Relaxed structures from a DFT study of one triplet O2 molecule in organosilicate glass (SiCOH) with one methyl group to three Si (modelled as Si30C10O55H30)

They can include metastable forms, forms that only their symmetry keeps from distorting, and reference structures, such as a clean host or a free molecule. Many lattices were held, and may come from another functional. Learned potentials proposed many of the starting structures, and made any amorphous part.

A cell of the film with one added O2 (10 C, 30 H, 57 O and 30 Si atoms, net moment 2 μB), relaxed in r2SCAN+rVV10:
127
Lattice="11.9281 0.253 0.5191 0.2599 12.0237 -0.0703 0.5195 -0.0606 11.5323" pbc="T T T"
O 7.925 9.704 0.297
Si 4.697 11.121 0.397
O 6.212 11.699 0.37
O 10.479 1.789 0.452
Si 11.968 2.4 0.515
C 0.595 9.739 0.514
O 1.004 1.037 0.648
H 11.842 10.757 0.644
H 12.057 9.012 0.88
O 3.458 0.199 1.087
O 5.119 7.215 1.204
O 8.619 7.378 1.177
O 4.317 3.015 1.341
Si 9.091 5.831 1.257
O 4.626 9.782 1.286
O 12.03 3.739 1.407
H 6.905 4.765 1.51
Si 12.012 5.348 1.632
Si 8.174 8.847 1.647
Si 2.067 0.617 1.789
H 8.202 3.723 2.111
C 7.846 4.758 2.068
O 10.518 5.796 2.051
Si 5.229 8.538 2.123
H 10.058 0.584 2.296
O 1.102 5.504 2.277
Si 0.956 9.989 2.3
O 6.786 8.78 2.487
O 9.305 9.545 2.542
O 1.723 11.416 2.569
O 2.392 1.87 2.757
Si 3.677 2.874 2.825
O 1.899 8.794 2.836
H 8.413 0.559 2.914
H 7.636 5.093 3.089
C 9.452 0.329 3.167
H 6.152 11.462 3.237
O 3.179 4.306 3.353
O 4.405 8.307 3.478
Si 9.945 10.605 3.595
Si 1.891 5.249 3.679
O 11.531 10.259 3.718
H 4.463 11.258 3.742
O 4.805 2.294 3.802
H 9.757 0.977 3.997
Si 2.86 8.212 4.007
C 5.469 11.515 4.093
O 2.467 6.657 4.231
H 0.451 3.49 4.598
H 7.614 1.696 4.7
H 5.781 10.751 4.814
Si 5.243 1.175 4.913
C 0.814 4.464 4.944
O 9.27 10.368 5.046
H 5.433 6.447 5.082
H 4.499 4.964 5.308
H 6.263 4.906 5.354
H 2.765 10.246 5.361
C 6.909 1.66 5.535
H 0.383 0.488 5.637
C 5.39 5.504 5.636
C 2.756 9.169 5.566
H 11.874 5.344 5.696
H 1.37 4.303 5.875
H 6.9 2.652 5.994
H 11.647 8.686 5.985
O 4.115 1.222 6.118
H 10.2 7.685 6.141
H 1.865 8.941 6.159
H 3.63 8.945 6.183
H 7.302 0.955 6.275
C 10.753 8.516 6.593
Si 9.676 10.005 6.572
C 0.456 0.587 6.727
H 0.872 1.57 6.953
H 1.421 11.853 7.015
O 8.265 9.7 7.317
O 10.324 11.299 7.299
Si 5.403 5.785 7.438
H 11.059 8.207 7.594
Si 3.966 1.298 7.71
O 9.77 1.906 7.742
O 6.851 6.408 7.876
O 4.226 6.816 7.909
Si 10.738 0.597 8.005
O 2.835 2.393 8.099
O 5.867 10.419 8.061
O 5.201 4.384 8.271
O 3.745 11.896 8.254
O 5.382 1.751 8.378
O 7.574 3.271 8.365
Si 7.323 9.936 8.578
O 3.528 9.275 8.659
Si 9.106 2.963 8.769
O 9.961 4.338 8.79
Si 6.053 3.141 8.876
Si 4.46 10.582 8.855
O 1.987 4.657 9.068
Si 3.535 7.708 9.067
O 9.048 6.758 9.297
Si 7.455 6.986 9.259
O 1.999 7.251 9.284
Si 2.315 3.123 9.434
O 7.12 8.555 9.39
O 11.624 6.259 9.528
O 11.933 9.658 9.525
O 10.798 0.431 9.643
O 7.943 11.014 9.62
Si 10.139 5.646 9.73
Si 1.173 5.921 9.672
O 0.969 2.41 9.989
O 10.837 9.39 10.003
O 9.091 2.324 10.26
O 4.37 7.548 10.448
O 4.743 10.742 10.428
O 5.993 3.177 10.499
O 6.713 6.26 10.51
O 3.385 2.986 10.644
Si 9.997 1.131 10.869
Si 8.107 11.098 11.231
O 9.915 5.237 11.275
O 1.052 5.779 11.276
Si 5.315 6.545 11.294
Si 4.7 3.558 11.399
H 2.028 9.706 11.44
O 4.531 5.157 11.492
O 9.311 12.107 11.575

A cell of the film with one added O2 (10 C, 30 H, 57 O and 30 Si atoms, net moment 2 μB), relaxed in r2SCAN+rVV10:
127
Lattice="11.9281 0.253 0.5191 0.2599 12.0237 -0.0703 0.5195 -0.0606 11.5323" pbc="T T T"
H 0.26 8.614 0.147
C 0.682 9.608 0.333
O 6.195 11.711 0.258
Si 4.701 11.095 0.364
H 11.899 10.607 0.479
O 1.034 0.993 0.554
O 3.465 0.161 1.083
O 7.059 2.345 1.198
O 5.079 7.202 1.197
O 8.911 7.548 1.18
Si 9.173 5.957 1.332
O 4.71 9.779 1.285
O 4.152 3.027 1.358
O 12.026 3.682 1.361
Si 12.079 5.288 1.594
Si 8.222 8.941 1.574
Si 2.036 0.538 1.734
H 6.913 5.092 1.807
O 10.618 5.779 2.066
Si 5.288 8.516 2.109
Si 1.017 9.824 2.128
O 7.079 1.66 2.211
O 1.223 5.41 2.2
C 7.866 5.16 2.338
O 6.863 8.697 2.428
O 9.217 9.887 2.394
O 1.664 11.302 2.441
H 10.489 0.625 2.501
H 8.165 4.156 2.648
O 2.05 8.695 2.644
O 2.304 1.76 2.759
Si 3.578 2.777 2.858
H 7.702 5.758 3.242
H 8.95 0.826 3.318
H 6.244 11.363 3.319
C 9.939 0.374 3.411
O 3.094 4.156 3.522
O 4.497 8.299 3.49
O 11.594 9.938 3.54
Si 10.097 10.582 3.567
Si 1.879 5.225 3.678
H 4.538 11.137 3.745
O 4.74 2.156 3.767
Si 2.92 8.176 3.915
C 5.52 11.419 4.14
O 2.541 6.621 4.162
H 10.45 0.834 4.264
H 7.612 1.634 4.759
Si 5.224 1.096 4.918
C 0.646 4.639 4.908
H 5.809 10.675 4.891
O 9.412 10.199 4.979
H 12.174 3.912 5.142
H 5.396 6.397 5.084
H 2.687 10.251 5.191
H 4.483 4.901 5.316
H 6.25 4.87 5.354
C 2.686 9.182 5.431
H 11.735 5.59 5.512
H 0.359 0.527 5.581
C 6.867 1.637 5.559
C 5.367 5.454 5.639
H 1.104 4.54 5.899
H 6.836 2.65 5.971
H 1.761 8.953 5.968
O 4.094 1.141 6.121
H 3.519 8.998 6.116
H 11.618 8.598 6.245
H 7.228 0.972 6.351
Si 9.659 10.021 6.566
C 0.43 0.603 6.673
H 10.204 7.649 6.718
H 0.865 1.574 6.917
C 10.748 8.58 6.909
H 1.381 11.851 6.947
O 8.172 9.782 7.183
O 10.235 11.397 7.194
Si 5.39 5.743 7.439
Si 3.922 1.269 7.707
O 9.776 1.975 7.742
O 6.855 6.343 7.86
O 4.234 6.796 7.916
H 11.098 8.553 7.945
Si 10.708 0.634 7.953
O 5.794 10.47 8.017
O 2.803 2.39 8.052
O 5.166 4.356 8.288
O 3.662 11.896 8.291
O 5.33 1.721 8.392
O 7.526 3.225 8.417
Si 7.26 9.963 8.476
O 3.491 9.255 8.61
Si 9.07 2.969 8.804
Si 4.399 10.572 8.843
Si 5.998 3.107 8.906
O 9.87 4.373 8.867
O 1.9 4.641 8.967
Si 3.498 7.694 9.042
Si 7.406 6.998 9.231
O 1.956 7.233 9.22
O 7.049 8.566 9.256
Si 2.254 3.122 9.372
O 8.998 6.802 9.357
O 7.927 11.011 9.521
O 10.785 0.393 9.582
Si 1.135 5.907 9.632
O 11.553 6.274 9.586
Si 10.067 5.674 9.806
O 0.917 2.388 9.926
O 9.095 2.279 10.268
O 4.693 10.675 10.42
O 5.906 3.146 10.53
O 6.644 6.305 10.485
O 4.288 7.556 10.453
O 3.3 3.023 10.606
Si 10.004 1.069 10.836
Si 8.082 11.076 11.133
O 1.101 5.723 11.236
Si 5.25 6.555 11.284
H 2.119 9.634 11.273
Si 4.604 3.56 11.405
O 9.84 5.271 11.358
O 4.48 5.163 11.484
O 9.32 12.024 11.514
O 8.358 9.596 11.706
O 11.009 1.641 11.96
Si 12.485 2.288 11.991

A cell of the film with one added O2 (10 C, 30 H, 57 O and 30 Si atoms, net moment 2 μB), relaxed in r2SCAN+rVV10:
127
Lattice="11.9281 0.253 0.5191 0.2599 12.0237 -0.0703 0.5195 -0.0606 11.5323" pbc="T T T"
C 0.678 9.391 0.156
Si 4.793 11.138 0.322
O 6.323 11.659 0.322
O 1.062 1.027 0.422
H 12.098 8.682 0.564
O 3.569 0.333 0.791
O 5.143 7.393 1.124
O 8.558 7.282 1.238
O 11.961 3.687 1.341
Si 9.146 5.778 1.289
O 4.644 9.939 1.385
Si 2.128 0.51 1.508
O 4.042 3.196 1.488
Si 12.063 5.295 1.53
Si 8.195 8.798 1.606
H 7.04 4.59 1.668
Si 1.113 9.717 1.908
O 10.617 5.845 2
O 1.899 11.137 2.039
H 8.433 3.607 2.141
O 1.237 5.362 2.124
Si 5.268 8.646 2.13
C 8.02 4.622 2.156
H 10.028 0.544 2.436
O 9.367 9.507 2.427
O 2.067 8.57 2.534
O 6.83 8.863 2.477
O 2.319 1.599 2.681
Si 3.47 2.722 2.929
H 7.872 4.919 3.199
H 8.505 0.372 3.308
C 9.841 12.195 3.291
O 11.732 10.048 3.367
H 6.326 11.429 3.363
O 4.484 8.343 3.499
Si 10.164 10.402 3.523
O 2.774 3.929 3.725
Si 1.771 5.201 3.653
O 4.69 2.153 3.793
Si 2.906 8.081 3.838
H 4.672 11.13 3.913
O 2.675 6.491 4.001
H 9.99 0.742 4.202
C 5.659 11.48 4.232
H 7.56 2.101 4.581
O 1.156 11.639 4.617
C 0.382 5.006 4.839
O 2.319 11.891 4.904
Si 5.312 1.178 4.951
O 9.733 9.919 5.005
H 6.04 10.78 4.985
H 11.713 4.369 5.131
H 5.223 6.177 5.063
H 11.643 6.127 5.319
H 4.327 4.702 5.442
H 6.096 4.676 5.4
C 2.468 8.889 5.428
H 1.454 9.294 5.41
C 6.961 1.835 5.459
C 5.225 5.276 5.683
H 3.151 9.7 5.692
H 0.753 4.907 5.866
H 7.522 1.091 6.034
H 6.881 2.727 6.086
O 4.273 1.213 6.226
H 2.52 8.136 6.219
H 12.127 1.913 6.322
Si 9.864 10.072 6.605
H 11.821 8.641 7.048
O 10.576 11.491 6.973
H 1.154 0.863 7.07
H 10.31 7.722 7.117
O 8.32 10.092 7.127
C 12.163 1.664 7.385
C 10.778 8.678 7.37
Si 5.314 5.706 7.452
Si 4.058 1.306 7.805
O 9.417 1.855 7.763
O 6.792 6.319 7.787
Si 10.656 0.781 7.915
H 12.195 2.604 7.942
O 4.188 6.812 7.866
O 5.897 10.453 7.972
O 2.919 2.402 8.14
O 5.088 4.403 8.432
Si 7.39 10.013 8.419
O 3.798 11.919 8.353
O 5.439 1.771 8.535
H 10.778 8.763 8.462
O 7.492 3.46 8.6
O 3.54 9.293 8.553
Si 4.518 10.554 8.822
Si 8.983 2.937 8.879
O 10.01 4.192 8.873
O 1.968 4.696 8.891
Si 3.492 7.734 8.993
Si 5.977 3.203 9.071
Si 7.439 6.951 9.126
O 7.283 8.546 9.07
O 9.002 6.595 9.231
O 1.943 7.286 9.179
Si 2.299 3.196 9.385
O 10.734 0.406 9.522
O 11.579 6.237 9.496
Si 1.156 5.928 9.564
O 7.998 10.983 9.568
Si 10.128 5.561 9.733
O 0.922 2.495 9.885
O 9.001 2.212 10.332
O 6.643 6.382 10.422
O 4.288 7.608 10.398
O 4.897 10.559 10.387
O 3.259 3.172 10.692
O 5.867 3.221 10.691
Si 9.997 1.034 10.828
H 2.09 9.317 11.056
O 1.105 5.707 11.165
Si 8.182 10.993 11.175
O 9.919 5.206 11.291
Si 5.278 6.663 11.258
Si 4.553 3.688 11.522
O 4.506 5.294 11.567
O 9.432 11.929 11.555
O 8.462 9.502 11.726
H 12.459 10.368 11.829
O 11.027 1.643 11.903
Si 12.482 2.324 11.928

A cell of the film with one added O2 (10 C, 30 H, 57 O and 30 Si atoms, net moment 2 μB), relaxed in r2SCAN+rVV10:
127
Lattice="11.9281 0.253 0.5191 0.2599 12.0237 -0.0703 0.5195 -0.0606 11.5323" pbc="T T T"
O 8.075 9.673 0.305
Si 4.721 11.077 0.408
O 6.255 11.597 0.414
C 0.632 9.76 0.485
O 1.085 1.035 0.622
H 11.865 10.767 0.62
H 12.118 9.024 0.839
O 3.511 0.161 1.136
O 8.519 7.245 1.113
Si 9.069 5.724 1.229
O 5.142 7.154 1.223
O 4.612 9.712 1.249
O 4.361 2.974 1.321
O 12.024 3.71 1.372
H 6.91 4.612 1.506
Si 8.213 8.736 1.619
Si 12 5.309 1.652
Si 2.108 0.613 1.795
H 8.241 3.574 2.037
C 7.866 4.604 2.038
O 10.494 5.758 2.025
Si 5.252 8.501 2.106
Si 0.986 9.995 2.276
H 9.776 0.443 2.381
O 1.025 5.416 2.366
O 6.811 8.78 2.436
O 9.402 9.261 2.559
O 1.721 11.433 2.575
O 2.426 1.875 2.755
Si 3.714 2.877 2.806
O 1.96 8.817 2.797
H 8.401 12.147 2.894
H 7.68 4.899 3.076
H 6.132 11.477 3.185
C 9.462 12.077 3.154
O 3.227 4.33 3.288
O 4.452 8.3 3.48
Si 9.949 10.372 3.616
Si 1.935 5.232 3.704
O 11.565 10.222 3.696
O 4.83 2.314 3.803
H 4.469 11.265 3.758
O 11.23 2.413 4.027
Si 2.897 8.223 3.981
H 9.377 0.698 4.09
O 10.341 3.252 4.1
C 5.487 11.525 4.069
O 2.488 6.673 4.185
H 7.601 1.819 4.651
H 5.828 10.758 4.774
Si 5.269 1.182 4.899
H 0.901 3.382 4.959
C 1.042 4.456 5.111
H 5.44 6.472 5.098
O 9.354 10.02 5.078
H 6.304 4.945 5.347
H 4.539 4.965 5.312
H 2.851 10.25 5.35
C 6.934 1.689 5.509
C 2.797 9.173 5.546
H 0.432 0.375 5.639
C 5.42 5.521 5.641
H 11.989 5.163 5.803
H 6.892 2.65 6.028
H 1.635 4.586 6.025
O 4.145 1.212 6.105
H 1.889 8.977 6.123
H 7.39 0.961 6.188
H 11.758 8.634 6.246
H 3.651 8.909 6.175
Si 9.721 9.914 6.649
C 0.488 0.453 6.731
H 10.439 7.592 6.791
H 0.958 1.406 6.984
C 10.924 8.56 6.952
H 1.398 11.674 7.023
O 10.234 11.345 7.209
Si 5.438 5.777 7.448
O 8.299 9.606 7.373
Si 3.996 1.284 7.697
O 9.851 1.918 7.724
O 6.884 6.402 7.892
O 4.252 6.79 7.936
Si 10.744 0.557 7.977
H 11.325 8.566 7.97
O 2.865 2.381 8.086
O 5.9 10.385 8.076
O 3.78 11.875 8.232
O 5.251 4.36 8.255
O 5.415 1.73 8.362
O 7.623 3.231 8.365
Si 7.343 9.886 8.613
O 9.99 4.354 8.742
O 3.559 9.256 8.68
Si 9.167 2.96 8.752
Si 6.096 3.115 8.863
Si 4.488 10.568 8.857
O 2.012 4.641 9.104
Si 3.561 7.689 9.092
O 9.071 6.749 9.335
Si 7.475 6.959 9.29
O 2.023 7.237 9.315
Si 2.339 3.096 9.428
O 7.116 8.522 9.452
O 10.782 0.345 9.613
O 11.651 6.244 9.58
O 7.971 10.968 9.644
Si 10.164 5.624 9.732
Si 1.202 5.906 9.718
O 0.992 2.372 9.966
O 9.188 2.326 10.245
O 4.762 10.767 10.428
O 6.026 3.15 10.486
O 6.726 6.204 10.519
O 4.396 7.523 10.473
O 3.415 2.937 10.63
Si 10.035 1.089 10.851
O 9.924 5.139 11.251
O 1.094 5.77 11.326
Si 5.332 6.501 11.306
Si 8.157 11.049 11.252
Si 4.727 3.52 11.382
H 2.068 9.752 11.417
Si 0.596 2.045 11.509
O 4.535 5.117 11.481
O 9.311 12.117 11.571
O 11.059 1.629 11.978

A cell of the film (10 C, 30 H, 55 O and 30 Si atoms), relaxed in r2SCAN+rVV10:
125
Lattice="11.9281 0.253 0.5191 0.2599 12.0237 -0.0703 0.5195 -0.0606 11.5323" pbc="T T T"
Si 4.697 11.116 0.397
O 6.222 11.662 0.379
C 0.615 9.727 0.453
O 1.035 1.053 0.613
H 11.877 10.755 0.579
H 12.066 9.006 0.815
O 3.478 0.211 1.089
Si 9.077 5.806 1.248
O 5.116 7.219 1.206
O 8.572 7.341 1.162
O 4.283 3.028 1.343
O 4.601 9.779 1.285
O 12.014 3.738 1.392
H 6.916 4.687 1.494
Si 12.001 5.347 1.619
Si 8.181 8.829 1.617
Si 2.073 0.618 1.77
O 10.507 5.797 2.036
H 8.236 3.682 2.109
C 7.854 4.708 2.058
Si 5.23 8.545 2.119
Si 0.981 9.965 2.24
H 10.028 0.541 2.34
O 1.089 5.501 2.266
O 6.789 8.813 2.453
O 9.335 9.489 2.508
O 1.715 11.406 2.523
O 2.378 1.859 2.76
Si 3.654 2.875 2.831
O 1.954 8.786 2.76
H 8.397 0.465 2.994
H 7.63 5.042 3.076
C 9.447 0.252 3.218
H 6.147 11.486 3.219
O 3.148 4.3 3.37
O 4.429 8.307 3.488
Si 9.979 10.516 3.59
Si 1.87 5.261 3.675
O 11.57 10.19 3.677
H 4.467 11.263 3.74
O 4.788 2.301 3.803
Si 2.869 8.22 3.975
H 9.753 0.887 4.057
C 5.474 11.527 4.083
O 2.46 6.67 4.21
H 0.412 3.528 4.617
H 7.597 1.756 4.688
H 5.8 10.76 4.795
Si 5.238 1.183 4.911
C 0.777 4.507 4.946
O 9.331 10.2 5.037
H 5.402 6.456 5.09
H 6.241 4.917 5.349
H 4.476 4.969 5.322
H 2.761 10.271 5.301
C 6.902 1.682 5.529
C 2.725 9.197 5.519
H 0.389 0.495 5.63
C 5.368 5.511 5.642
H 11.838 5.395 5.675
H 1.322 4.363 5.886
H 6.877 2.661 6.014
O 4.115 1.216 6.12
H 1.811 8.994 6.082
H 7.317 0.967 6.247
H 11.651 8.613 6.156
H 3.573 8.965 6.17
H 10.262 7.626 6.627
Si 9.682 9.99 6.602
C 0.455 0.578 6.722
C 10.802 8.555 6.844
H 0.886 1.551 6.964
H 1.405 11.828 7.005
O 10.274 11.358 7.232
O 8.241 9.722 7.303
Si 5.398 5.789 7.444
Si 3.955 1.308 7.71
O 9.788 1.941 7.737
O 6.852 6.407 7.871
O 4.226 6.822 7.925
H 11.183 8.486 7.868
Si 10.727 0.61 7.984
O 2.828 2.412 8.085
O 5.85 10.452 8.054
O 5.2 4.387 8.276
O 3.722 11.913 8.264
O 5.368 1.755 8.386
O 7.567 3.258 8.381
Si 7.302 9.953 8.565
O 3.523 9.286 8.653
Si 9.109 2.981 8.77
O 9.935 4.372 8.77
Si 6.044 3.142 8.886
Si 4.446 10.598 8.854
O 1.973 4.677 9.049
Si 3.523 7.721 9.071
O 9.033 6.787 9.317
Si 7.438 7.001 9.255
O 1.981 7.272 9.275
Si 2.302 3.143 9.417
O 7.087 8.568 9.37
O 11.607 6.278 9.53
O 10.775 0.4 9.619
O 7.936 11.019 9.61
Si 10.123 5.665 9.727
Si 1.159 5.938 9.663
O 0.954 2.427 9.968
O 9.124 2.339 10.258
O 4.737 10.748 10.427
O 5.977 3.182 10.51
O 6.688 6.275 10.501
O 4.344 7.564 10.462
O 3.367 3.006 10.631
Si 10.004 1.12 10.856
Si 8.116 11.087 11.221
O 9.906 5.223 11.263
O 1.046 5.782 11.266
Si 5.296 6.557 11.296
Si 4.677 3.57 11.4
H 2.053 9.681 11.387
O 4.513 5.17 11.493
O 9.302 12.114 11.566
O 8.491 9.628 11.792
O 11.018 1.691 11.974
Si 12.492 2.339 12.028
